Relaxed structures from a DFT study of the In vacancy at the perfect screw dislocation in InP (F-43m)

They can include metastable forms and reference structures, such as a clean host or a free molecule. Learned potentials proposed many of the starting structures, and made any amorphous part.

The defect in the perfect supercell (In287P288, charge -3), relaxed in r2SCAN:
575
Lattice="21.7031 -20.4618 0 21.7031 20.4618 0 0 0 16.707" pbc="T T T"
P 21.697 -17.933 0
P 16.888 -14.504 0
P 12.059 -11.085 0.003
In 14.473 -10.234 0
P 14.468 -7.675 -0.001
In 9.631 -6.821 0.003
P 38.471 -4.537 0.036
P 9.633 -4.262 0.001
In 4.795 -3.409 0.004
P 40.952 -0.929 0.006
P 4.816 -0.848 0.001
In 7.229 0.018 -0.001
In 36.176 -0.026 0.002
P 36.174 2.538 -0.001
P 21.7 2.556 0.001
P 28.937 2.562 -0.001
In 16.881 3.415 -0.001
In 24.11 3.414 0.001
In 31.352 3.409 0
In 38.585 3.395 0
P 16.876 5.964 0.002
P 24.109 5.971 0.008
P 31.351 5.968 0.003
In 19.278 6.839 0.006
In 26.519 6.824 0.006
In 33.764 6.818 0.002
P 19.255 9.387 0.018
P 26.518 9.381 0.01
In 21.66 10.228 0.016
In 28.929 10.233 0.006
P 21.639 12.784 0.011
P 28.92 12.791 0.006
In 24.052 13.634 0.01
P 24.086 16.194 0.008
In 19.136 16.943 0.005
In 21.657 20.421 0.001
In 16.097 13.202 0.272
In 35.366 -6.728 1.878
P 32.824 -7.604 2.019
In 27.808 -6.822 2.048
In 37.372 -3.42 2.047
In 10.965 10.302 2.029
In 20.504 -17.056 2.086
P 20.515 -14.495 2.085
P 27.769 -14.475 2.078
In 15.682 -13.647 2.087
In 22.928 -13.64 2.082
P 15.683 -11.087 2.088
P 22.939 -11.081 2.079
P 30.237 -11.043 2.064
In 10.85 -10.231 2.091
In 18.096 -10.235 2.085
In 25.356 -10.226 2.074
P 10.843 -7.672 2.091
P 18.094 -7.676 2.084
P 25.379 -7.667 2.065
In 13.258 -6.822 2.088
In 20.51 -6.825 2.08
P 6.009 -4.262 2.09
P 13.255 -4.263 2.086
P 20.499 -4.266 2.082
P 27.746 -4.262 2.07
P 34.947 -4.188 2.124
In 8.422 -3.408 2.088
In 15.669 -3.411 2.085
In 22.911 -3.411 2.079
In 30.157 -3.406 2.075
P 1.187 -0.866 2.088
P 15.669 -0.854 2.084
P 22.908 -0.853 2.084
P 37.386 -0.855 2.092
P 8.431 -0.848 2.085
P 30.15 -0.849 2.076
In 3.598 -0.003 2.086
In 10.843 0.01 2.083
In 18.083 -0.002 2.085
In 25.319 0.003 2.083
In 32.575 -0.03 2.062
In 39.789 -0.008 2.087
P 32.563 2.539 2.077
P 3.624 2.559 2.084
P 10.851 2.568 2.08
P 18.083 2.553 2.089
P 25.318 2.561 2.089
P 39.798 2.554 2.089
In 6.037 3.425 2.082
In 13.261 3.431 2.077
In 20.492 3.414 2.09
In 27.73 3.415 2.088
In 34.972 3.4 2.087
P 13.271 5.985 2.075
P 20.489 5.969 2.094
P 27.73 5.973 2.094
P 34.972 5.962 2.089
In 15.683 6.836 2.1
In 22.897 6.826 2.097
In 30.142 6.823 2.091
In 8.483 6.858 2.071
P 15.674 9.364 2.092
P 22.893 9.381 2.099
P 30.14 9.382 2.094
In 25.301 10.233 2.096
P 17.965 12.754 2.099
P 25.287 12.791 2.094
In 20.37 13.616 2.077
In 27.701 13.64 2.093
P 20.441 16.177 2.083
In 22.852 17.033 2.088
In 18.069 10.215 2.152
In 28.992 -10.214 4.142
P 29.029 -7.656 4.133
In 31.478 -6.819 4.071
P 21.71 -17.907 4.176
In 24.121 -17.05 4.173
P 16.892 -14.494 4.176
P 24.137 -14.49 4.17
In 19.305 -13.643 4.173
In 26.551 -13.632 4.164
P 12.061 -11.084 4.179
P 19.309 -11.084 4.172
P 26.571 -11.072 4.158
In 14.474 -10.233 4.176
In 21.724 -10.233 4.166
P 14.469 -7.674 4.176
P 21.73 -7.675 4.163
In 9.629 -6.82 4.179
In 16.884 -6.824 4.173
In 24.148 -6.824 4.15
P 9.632 -4.261 4.176
P 16.877 -4.265 4.173
P 24.122 -4.265 4.163
P 31.356 -4.258 4.16
P 38.558 -4.285 4.17
In 4.793 -3.414 4.176
In 12.046 -3.408 4.174
In 19.29 -3.413 4.171
In 26.534 -3.411 4.156
In 33.749 -3.366 4.185
P 4.81 -0.854 4.175
P 19.289 -0.855 4.175
P 26.531 -0.852 4.167
P 40.989 -0.864 4.18
P 12.049 -0.85 4.171
P 33.755 -0.812 4.189
In 7.222 0.003 4.173
In 14.461 0.006 4.171
In 21.7 0.001 4.173
In 28.943 0.003 4.165
In 36.179 -0.003 4.176
P 7.236 2.562 4.171
P 14.464 2.563 4.167
P 21.7 2.558 4.178
P 28.94 2.562 4.173
P 36.179 2.559 4.179
In 9.648 3.422 4.17
In 16.881 3.407 4.182
In 24.11 3.415 4.178
In 31.356 3.405 4.165
In 38.591 3.408 4.176
P 9.66 5.978 4.167
P 16.886 5.955 4.187
P 24.109 5.972 4.184
P 31.353 5.966 4.175
In 12.073 6.845 4.163
In 19.293 6.81 4.196
In 26.52 6.827 4.182
In 33.766 6.819 4.177
P 12.083 9.396 4.156
P 19.303 9.358 4.22
P 26.516 9.384 4.185
In 21.694 10.235 4.196
In 28.928 10.233 4.182
In 14.504 10.253 4.174
P 14.458 12.801 4.207
P 21.643 12.791 4.17
P 28.916 12.792 4.182
In 16.872 13.598 4.235
In 24.06 13.635 4.179
P 24.083 16.195 4.175
In 19.256 17.031 4.18
In 21.693 20.454 4.179
P 30.161 -11.078 6.248
In 25.35 -10.23 6.245
P 25.355 -7.672 6.239
P 32.568 -7.667 6.23
In 27.776 -6.822 6.213
P 27.733 -4.263 6.247
In 30.142 -3.409 6.239
In 10.873 10.238 6.236
In 20.503 -17.054 6.264
P 20.512 -14.494 6.262
P 27.743 -14.491 6.258
In 15.685 -13.642 6.266
In 22.925 -13.642 6.258
P 15.685 -11.083 6.265
P 22.933 -11.083 6.255
In 10.851 -10.231 6.268
In 18.1 -10.234 6.262
P 10.842 -7.672 6.268
P 18.099 -7.675 6.26
In 13.257 -6.822 6.265
In 20.517 -6.828 6.253
In 34.982 -6.825 6.281
P 6.007 -4.262 6.266
P 13.254 -4.263 6.263
P 20.501 -4.27 6.255
P 34.96 -4.259 6.256
In 8.421 -3.41 6.265
In 15.668 -3.411 6.261
In 22.912 -3.415 6.251
In 37.375 -3.42 6.253
P 1.199 -0.856 6.269
P 8.43 -0.851 6.263
P 15.668 -0.852 6.26
P 22.911 -0.857 6.258
P 37.377 -0.857 6.268
P 30.143 -0.847 6.256
In 3.608 -0.002 6.266
In 10.843 0.004 6.261
In 18.082 -0.001 6.265
In 25.322 0 6.255
In 32.547 0.031 6.267
In 39.787 -0.006 6.265
P 3.619 2.557 6.264
P 10.85 2.561 6.259
P 18.084 2.555 6.273
P 25.322 2.558 6.263
P 32.553 2.583 6.27
P 39.794 2.555 6.266
In 6.031 3.413 6.261
In 13.263 3.419 6.258
In 20.496 3.407 6.272
In 27.733 3.416 6.261
In 34.973 3.412 6.266
P 13.269 5.975 6.255
P 20.498 5.961 6.286
P 27.732 5.974 6.268
P 34.974 5.972 6.268
In 8.453 6.827 6.252
In 15.683 6.828 6.269
In 22.904 6.825 6.276
In 30.146 6.82 6.266
P 15.677 9.382 6.281
P 22.903 9.383 6.286
P 30.141 9.38 6.269
In 18.088 10.228 6.295
In 25.31 10.236 6.278
P 18.082 12.784 6.336
P 25.281 12.794 6.274
In 20.483 13.634 6.292
In 27.698 13.641 6.27
P 20.48 16.195 6.272
In 22.887 17.046 6.27
P 24.124 -14.496 8.35
In 26.536 -13.642 8.346
P 26.54 -11.084 8.342
In 21.726 -10.235 8.347
In 28.952 -10.23 8.333
P 21.727 -7.677 8.344
P 28.938 -7.672 8.327
In 16.886 -6.825 8.349
In 24.145 -6.827 8.335
In 31.341 -6.812 8.293
P 16.878 -4.267 8.349
P 24.115 -4.268 8.341
P 31.343 -4.254 8.331
In 19.294 -3.421 8.345
In 26.524 -3.413 8.334
In 33.754 -3.395 8.322
P 19.294 -0.866 8.346
P 26.525 -0.853 8.345
P 33.755 -0.839 8.348
In 14.463 0.004 8.35
In 21.705 -0.006 8.349
In 28.934 0.008 8.34
P 14.466 2.562 8.349
In 9.647 3.414 8.348
P 9.652 5.972 8.344
In 12.065 6.828 8.343
P 12.064 9.384 8.336
P 21.705 -17.908 8.355
In 24.116 -17.055 8.352
P 16.891 -14.495 8.355
In 19.305 -13.645 8.352
P 12.061 -11.083 8.357
P 19.31 -11.085 8.351
In 14.475 -10.233 8.355
P 14.47 -7.674 8.353
In 9.627 -6.82 8.356
P 9.631 -4.261 8.355
P 38.57 -4.265 8.359
In 4.801 -3.413 8.359
In 12.045 -3.409 8.352
P 4.813 -0.854 8.356
P 12.05 -0.85 8.351
P 40.988 -0.858 8.357
In 7.225 0 8.353
In 36.173 -0.003 8.353
P 7.234 2.559 8.35
P 21.707 2.55 8.356
P 28.937 2.566 8.352
P 36.176 2.557 8.356
In 16.877 3.424 8.358
In 24.115 3.412 8.353
In 31.349 3.418 8.363
In 38.589 3.407 8.355
P 16.873 5.984 8.372
P 24.116 5.969 8.361
P 31.35 5.976 8.361
In 19.288 6.824 8.372
In 26.525 6.826 8.358
In 33.766 6.819 8.359
P 19.283 9.38 8.39
P 26.523 9.384 8.364
In 14.476 10.241 8.364
In 21.691 10.234 8.376
In 28.933 10.235 8.359
P 14.456 12.798 8.408
P 21.666 12.791 8.4
P 28.914 12.793 8.361
In 16.868 13.638 8.414
In 24.08 13.637 8.378
P 24.093 16.197 8.363
In 19.278 17.043 8.362
In 21.695 20.456 8.358
In 20.5 -17.058 10.445
P 20.509 -14.498 10.443
P 27.739 -14.493 10.436
In 15.683 -13.649 10.445
In 22.923 -13.644 10.442
P 15.684 -11.088 10.443
P 22.931 -11.085 10.44
P 30.15 -11.082 10.426
In 10.851 -10.23 10.446
In 18.099 -10.237 10.44
In 25.347 -10.233 10.439
P 10.842 -7.671 10.444
P 18.097 -7.678 10.438
P 25.344 -7.674 10.435
P 32.532 -7.671 10.386
In 13.258 -6.822 10.441
In 20.515 -6.829 10.435
In 27.758 -6.82 10.43
P 6.009 -4.262 10.45
P 13.255 -4.263 10.44
P 20.5 -4.271 10.436
P 27.723 -4.262 10.426
P 34.953 -4.243 10.411
In 8.422 -3.41 10.445
In 15.669 -3.413 10.437
In 22.911 -3.417 10.433
In 30.124 -3.393 10.404
In 37.374 -3.416 10.45
P 1.191 -0.86 10.449
P 8.431 -0.851 10.443
P 15.669 -0.855 10.438
P 22.909 -0.859 10.438
P 37.372 -0.857 10.445
P 30.137 -0.84 10.431
In 3.603 -0.005 10.445
In 10.843 0.005 10.44
In 18.086 -0.012 10.432
In 25.319 0 10.434
In 32.559 -0.012 10.447
In 39.785 -0.009 10.448
P 18.092 2.541 10.429
P 3.616 2.555 10.442
P 10.851 2.564 10.439
P 25.32 2.558 10.442
P 32.557 2.551 10.448
P 39.791 2.552 10.445
In 6.027 3.41 10.439
In 13.265 3.419 10.439
In 20.499 3.409 10.443
In 27.73 3.415 10.442
P 13.267 5.978 10.436
P 27.731 5.973 10.448
P 34.972 5.96 10.447
In 8.449 6.822 10.433
In 30.142 6.827 10.449
P 30.14 9.385 10.45
In 10.856 10.232 10.419
In 34.92 -6.79 10.458
In 34.972 3.399 10.45
P 20.501 5.964 10.453
In 22.908 6.823 10.45
In 15.67 6.861 10.463
P 15.649 9.433 10.485
P 22.907 9.38 10.459
In 18.076 10.239 10.479
In 25.313 10.235 10.453
P 18 12.795 10.547
P 25.287 12.793 10.471
In 20.432 13.628 10.496
In 27.702 13.641 10.455
P 20.469 16.189 10.458
In 22.88 17.041 10.453
P 21.703 -17.913 12.534
In 24.115 -17.055 12.533
P 16.887 -14.508 12.534
P 24.132 -14.494 12.53
In 19.3 -13.652 12.533
In 26.547 -13.636 12.531
P 12.06 -11.084 12.533
P 19.305 -11.091 12.53
P 26.564 -11.076 12.529
In 14.474 -10.234 12.53
In 21.72 -10.238 12.528
In 28.984 -10.222 12.532
P 14.47 -7.675 12.529
P 21.722 -7.679 12.527
P 28.98 -7.663 12.525
In 9.632 -6.82 12.534
In 16.885 -6.825 12.526
In 24.137 -6.826 12.526
In 31.384 -6.782 12.472
P 9.633 -4.261 12.533
P 16.878 -4.267 12.526
P 24.117 -4.267 12.523
P 38.548 -4.279 12.546
P 31.317 -4.237 12.497
In 4.792 -3.415 12.539
In 12.046 -3.409 12.529
In 19.292 -3.416 12.524
In 26.526 -3.409 12.519
In 33.737 -3.445 12.497
P 4.809 -0.855 12.535
P 12.049 -0.851 12.529
P 19.29 -0.859 12.525
P 26.524 -0.851 12.524
P 33.76 -0.883 12.539
P 40.975 -0.869 12.539
In 7.221 0.002 12.531
In 14.462 0.003 12.527
In 21.701 -0.003 12.526
In 28.934 0.005 12.523
In 36.173 -0.034 12.547
In 43.387 -0.013 12.538
P 36.173 2.532 12.539
P 7.234 2.562 12.528
P 14.466 2.559 12.528
P 21.702 2.554 12.533
P 28.936 2.563 12.53
In 9.646 3.422 12.527
In 16.887 3.392 12.514
In 24.112 3.412 12.531
In 31.351 3.41 12.532
In 38.584 3.391 12.539
P 16.897 5.939 12.508
P 9.655 5.981 12.524
P 24.112 5.969 12.539
P 31.351 5.97 12.534
In 12.07 6.83 12.527
In 19.293 6.825 12.541
In 26.522 6.825 12.537
In 33.764 6.818 12.534
P 12.058 9.392 12.51
P 26.519 9.382 12.543
In 21.695 10.236 12.545
In 28.929 10.235 12.539
P 28.92 12.793 12.54
P 24.082 16.194 12.547
P 19.297 9.379 12.551
In 14.448 10.274 12.604
P 21.628 12.791 12.594
In 24.049 13.635 12.559
In 19.26 17.03 12.551
P 14.265 12.917 12.699
In 16.814 13.626 12.692
P 32.793 -7.53 14.514
P 34.902 -4.528 14.534
In 20.484 -17.078 14.623
P 20.505 -14.512 14.62
P 27.776 -14.465 14.616
In 22.918 -13.65 14.618
In 15.681 -13.648 14.62
P 15.682 -11.088 14.619
P 22.932 -11.089 14.616
P 30.249 -11.011 14.615
In 10.851 -10.231 14.622
In 18.096 -10.236 14.617
In 25.348 -10.231 14.615
P 10.844 -7.672 14.621
P 18.094 -7.677 14.615
P 25.358 -7.672 14.613
In 13.259 -6.822 14.618
In 20.509 -6.826 14.613
In 27.777 -6.817 14.618
P 34.943 -6.811 14.594
P 6.009 -4.262 14.625
P 13.256 -4.264 14.617
P 20.499 -4.268 14.613
P 27.732 -4.259 14.607
In 8.421 -3.409 14.621
In 15.669 -3.412 14.614
In 22.91 -3.413 14.612
In 30.138 -3.401 14.606
P 37.334 -0.96 14.63
P 1.187 -0.868 14.625
P 15.67 -0.854 14.614
P 22.907 -0.855 14.615
P 8.43 -0.849 14.619
P 30.14 -0.845 14.611
In 39.745 -0.062 14.634
In 3.599 -0.002 14.623
In 10.842 0.006 14.618
In 18.084 -0.003 14.615
In 25.318 0.002 14.614
In 32.557 -0.006 14.618
P 39.776 2.512 14.624
P 3.627 2.561 14.619
P 10.849 2.565 14.615
P 18.083 2.552 14.616
P 25.318 2.56 14.62
P 32.557 2.553 14.618
In 6.04 3.432 14.618
In 13.259 3.421 14.618
In 20.493 3.412 14.62
In 27.729 3.414 14.62
In 34.971 3.401 14.622
P 13.268 5.975 14.613
P 20.493 5.967 14.631
P 27.73 5.972 14.625
P 34.971 5.962 14.621
In 15.69 6.787 14.592
In 22.9 6.825 14.627
In 30.142 6.822 14.623
In 8.491 6.876 14.62
P 15.704 9.312 14.58
P 22.895 9.38 14.638
P 30.141 9.381 14.625
In 25.302 10.232 14.632
In 10.995 10.297 14.647
In 18.062 10.269 14.614
P 25.288 12.79 14.635
In 27.701 13.641 14.627
P 20.442 16.171 14.643
In 22.853 17.03 14.635
In 37.356 -3.554 14.69
In 20.316 13.607 14.674
P 17.873 12.803 14.842
In 14.779 10.566 16.64
In 24.109 -17.062 16.704
P 24.135 -14.498 16.703
In 19.301 -13.649 16.705
In 26.55 -13.633 16.7
P 19.307 -11.088 16.704
P 26.576 -11.071 16.696
In 21.721 -10.234 16.702
In 28.997 -10.213 16.697
P 21.724 -7.675 16.7
P 29.065 -7.654 16.668
In 16.883 -6.824 16.704
In 24.141 -6.823 16.698
In 31.512 -6.804 16.7
P 16.877 -4.266 16.703
P 24.119 -4.264 16.699
P 31.351 -4.255 16.683
In 33.784 -3.491 16.695
In 12.047 -3.409 16.705
In 19.291 -3.414 16.701
In 26.53 -3.407 16.698
P 12.05 -0.851 16.704
P 19.289 -0.857 16.703
P 33.775 -0.91 16.67
P 26.526 -0.849 16.701
In 14.463 0.004 16.703
In 21.7 0 16.703
In 28.937 0.004 16.702
P 7.254 2.582 16.703
P 14.467 2.56 16.702
In 9.667 3.462 16.701
P 9.717 6.03 16.697
In 12.136 6.953 16.696
P 12.296 9.528 16.692
